Relaxed structures: Im-3m Na(110) on I41md NbAs(103)

13 cells of Na(110) on 6 of NbAs(103), with [1-1-2] along [010]; the film is strained by +1.1% and −0.4% in the plane and −0.2% along its normal. The learned potential PET-MAD placed the film on the substrate, for up to three pairs of terminations. DFT then relaxed up to 6 Å on each side of the interface, with the rest of the substrate held and the rest of the film rigid, and the same atoms of each slab alone.

The interface (As60Na52Nb60), relaxed in r2SCAN+rVV10:
172
Lattice="-10.3606 0 0 -3.4535 -15.6417 0 0 0 35.84" pbc="T T F"
As -10.361 -12.98 6.774
As -6.908 -12.98 6.774
As -3.454 -12.98 6.774
As -8.634 -5.159 6.774
As -5.181 -5.159 6.774
As -1.727 -5.159 6.774
Nb -12.087 -11.079 7.083
Nb -8.634 -11.079 7.083
Nb -5.18 -11.079 7.083
Nb -10.361 -3.259 7.083
Nb -6.907 -3.259 7.083
Nb -3.454 -3.259 7.083
Nb -10.362 -15.396 7.37
Nb -6.908 -15.396 7.37
Nb -3.454 -15.396 7.37
Nb -8.635 -7.576 7.37
Nb -5.181 -7.576 7.37
Nb -1.728 -7.576 7.37
As -10.36 -9.36 7.801
As -6.906 -9.36 7.801
As -3.453 -9.36 7.801
As -8.633 -1.54 7.801
As -5.18 -1.54 7.801
As -1.726 -1.54 7.801
Nb -12.087 -13.206 8.949
Nb -8.634 -13.206 8.949
Nb -5.18 -13.206 8.949
Nb -10.361 -5.385 8.949
Nb -6.907 -5.385 8.949
Nb -3.454 -5.385 8.949
Nb -12.088 -9.936 9.748
Nb -8.634 -9.936 9.748
Nb -5.181 -9.936 9.748
Nb -10.361 -2.115 9.748
Nb -6.908 -2.115 9.748
Nb -3.454 -2.115 9.748
As -10.363 -15.084 9.824
As -6.909 -15.084 9.824
As -3.456 -15.084 9.824
As -8.636 -7.263 9.824
As -5.183 -7.263 9.824
As -1.729 -7.263 9.824
As -10.361 -11.825 10.412
As -6.908 -11.825 10.412
As -3.454 -11.825 10.412
As -8.634 -4.004 10.412
As -5.181 -4.004 10.412
As -1.727 -4.004 10.412
Nb -12.087 -15.557 11.71
Nb -8.634 -15.557 11.71
Nb -5.18 -15.557 11.71
Nb -10.361 -7.737 11.71
Nb -6.907 -7.737 11.71
Nb -3.454 -7.737 11.71
Nb -12.087 -12.219 12.357
Nb -8.634 -12.219 12.357
Nb -5.18 -12.219 12.357
As -12.087 -9.601 12.366
As -8.634 -9.601 12.366
As -5.18 -9.601 12.366
Nb -10.361 -4.398 12.357
Nb -6.907 -4.398 12.357
Nb -3.454 -4.398 12.357
As -10.361 -1.78 12.366
As -6.907 -1.78 12.366
As -3.454 -1.78 12.366
As -10.361 -14.083 13.013
As -6.907 -14.083 13.013
As -3.453 -14.083 13.013
As -8.634 -6.262 13.013
As -5.18 -6.262 13.013
As -1.727 -6.262 13.013
Nb -10.361 -10.055 14.277
Nb -6.903 -10.055 14.277
Nb -3.451 -10.047 14.281
Nb -8.638 -2.234 14.276
Nb -5.18 -2.23 14.278
Nb -1.729 -2.233 14.278
Nb -12.088 -14.509 14.966
Nb -8.633 -14.514 14.975
Nb -5.181 -14.51 14.972
As -12.093 -11.909 14.972
As -8.628 -11.913 14.96
As -5.166 -11.909 14.971
Nb -10.36 -6.69 14.966
Nb -6.907 -6.689 14.973
Nb -3.455 -6.691 14.973
As -10.369 -4.091 14.968
As -6.905 -4.088 14.966
As -3.457 -4.091 14.972
As -8.633 -8.552 15.507
As -12.082 -8.548 15.518
As -5.181 -8.549 15.518
As -10.364 -0.726 15.507
As -6.914 -0.727 15.508
As -3.449 -0.73 15.517
Nb -10.351 -12.36 16.867
Nb -6.898 -12.354 16.869
Nb -3.452 -12.358 16.911
Nb -8.633 -4.53 16.875
Nb -5.189 -4.53 16.887
Nb -1.739 -4.541 16.893
Nb -10.345 -9.037 17.349
Nb -6.917 -9.033 17.344
Nb -3.448 -9.034 17.347
Nb -8.646 -1.208 17.343
Nb -5.191 -1.222 17.328
Nb -1.713 -1.222 17.347
As -12.056 -14.224 17.617
As -8.609 -14.232 17.649
As -5.205 -14.233 17.636
As -10.366 -6.411 17.608
As -6.904 -6.407 17.634
As -3.477 -6.406 17.635
As -12.065 -10.753 18.157
As -8.62 -10.791 18.169
As -5.182 -10.739 18.178
As -10.355 -2.962 18.169
As -6.935 -2.926 18.19
As -3.467 -2.924 18.172
Na -10.258 -15.445 19.825
Na -1.727 -7.368 19.845
Na -3.415 -14.852 19.881
Na -5.258 -7.638 19.886
Na -3.369 -0.093 19.941
Na -8.71 -5.713 19.953
Na -6.738 -12.329 20.139
Na -10.335 -12.209 20.16
Na -5.311 -4.158 20.261
Na -1.799 -3.742 20.39
Na -3.358 -11.094 20.492
Na -8.711 -9.017 20.478
Na -8.806 -2.444 20.594
Na -8.028 -14.382 23.131
Na -4.523 -13.367 23.209
Na -11.16 -8.578 23.195
Na -7.497 -7.165 23.239
Na -3.955 -5.937 23.16
Na -4.261 -2.263 23.184
Na -0.881 -1.319 23.179
Na -7.912 -0.037 23.246
Na -4.409 -9.545 23.337
Na -10.805 -4.998 23.264
Na -11.411 -12.148 23.407
Na -7.833 -10.873 23.366
Na -7.493 -3.666 23.434
Na -12.904 -14.463 26.284
Na -9.45 -13.26 26.284
Na -5.997 -12.057 26.284
Na -2.543 -10.854 26.284
Na -9.45 -9.651 26.284
Na -5.997 -8.447 26.284
Na -2.543 -7.244 26.284
Na -9.451 -6.041 26.284
Na -5.997 -4.838 26.284
Na -2.543 -3.635 26.284
Na -9.45 -2.431 26.284
Na -5.997 -1.228 26.284
Na -2.543 -0.025 26.284
Na -7.723 -14.46 29.233
Na -4.27 -13.256 29.233
Na -11.177 -12.053 29.233
Na -7.723 -10.85 29.233
Na -4.27 -9.647 29.233
Na -11.177 -8.443 29.233
Na -7.723 -7.24 29.233
Na -4.27 -6.037 29.233
Na -11.177 -4.834 29.233
Na -7.723 -3.631 29.233
Na -4.27 -2.427 29.233
Na -0.816 -1.224 29.233
Na -7.723 -0.021 29.233

The strained slab of Im-3m Na(110) alone (Na52), relaxed in r2SCAN+rVV10:
52
Lattice="-10.3606 0 0 -3.4535 -15.6417 0 0 0 22.4" pbc="T T F"
Na -12.884 -14.456 6.845
Na -9.407 -13.228 6.807
Na -5.97 -12.007 6.828
Na -2.498 -10.851 6.839
Na -9.393 -9.585 6.837
Na -5.947 -8.376 6.822
Na -2.475 -7.237 6.821
Na -9.395 -6.004 6.786
Na -5.953 -4.791 6.821
Na -2.488 -3.617 6.822
Na -9.398 -2.417 6.845
Na -5.948 -1.167 6.778
Na -2.475 -0.031 6.825
Na -7.686 -14.453 9.718
Na -4.26 -13.262 9.732
Na -11.167 -12.052 9.736
Na -7.706 -10.849 9.728
Na -4.258 -9.663 9.726
Na -7.686 -7.222 9.722
Na -4.248 -6.019 9.736
Na -11.148 -4.857 9.736
Na -7.691 -3.625 9.748
Na -4.234 -2.426 9.717
Na -7.697 -0.033 9.721
Na -11.148 -8.441 9.754
Na -0.79 -1.208 9.764
Na -12.886 -14.465 12.672
Na -9.432 -13.262 12.672
Na -5.979 -12.059 12.672
Na -2.525 -10.856 12.672
Na -9.432 -9.652 12.672
Na -5.979 -8.449 12.672
Na -2.525 -7.246 12.672
Na -9.432 -6.043 12.672
Na -5.979 -4.84 12.672
Na -2.525 -3.636 12.672
Na -9.432 -2.433 12.672
Na -5.979 -1.23 12.672
Na -2.525 -0.027 12.672
Na -7.705 -14.461 15.622
Na -4.252 -13.258 15.622
Na -11.159 -12.055 15.622
Na -7.705 -10.852 15.622
Na -4.252 -9.648 15.622
Na -11.159 -8.445 15.622
Na -7.705 -7.242 15.622
Na -4.252 -6.039 15.622
Na -11.159 -4.836 15.622
Na -7.705 -3.632 15.622
Na -4.252 -2.429 15.622
Na -0.798 -1.226 15.622
Na -7.705 -0.023 15.622
